Relaxed structures from a DFT study of gaseous BOF; name: fluorooxoboron

They can include metastable forms and fragments. An ion may have rearranged or come apart. Learned potentials proposed many of the starting structures.

The neutral form of BOF (1 B, 1 F and 1 O atoms, singlet), relaxed in ωB97X-D3(BJ):
3
pbc="F F F"
B 0.025 -0.002 0.009
O 1.155 -0.107 0.424
F -1.18 0.109 -0.434

The cation of BOF (1 B, 1 F and 1 O atoms, charge +1, doublet), relaxed in ωB97X-D3(BJ):
3
pbc="F F F"
B -0.027 0.002 -0.01
O 1.199 -0.093 0.461
F -1.172 0.091 -0.451

The anion of BOF (1 B, 1 F and 1 O atoms, charge -1, doublet), relaxed in ωB97X-D3(BJ):
3
pbc="F F F"
B 0.164 -0.025 -0.311
O 1.055 -0.1 0.575
F -1.218 0.124 -0.264
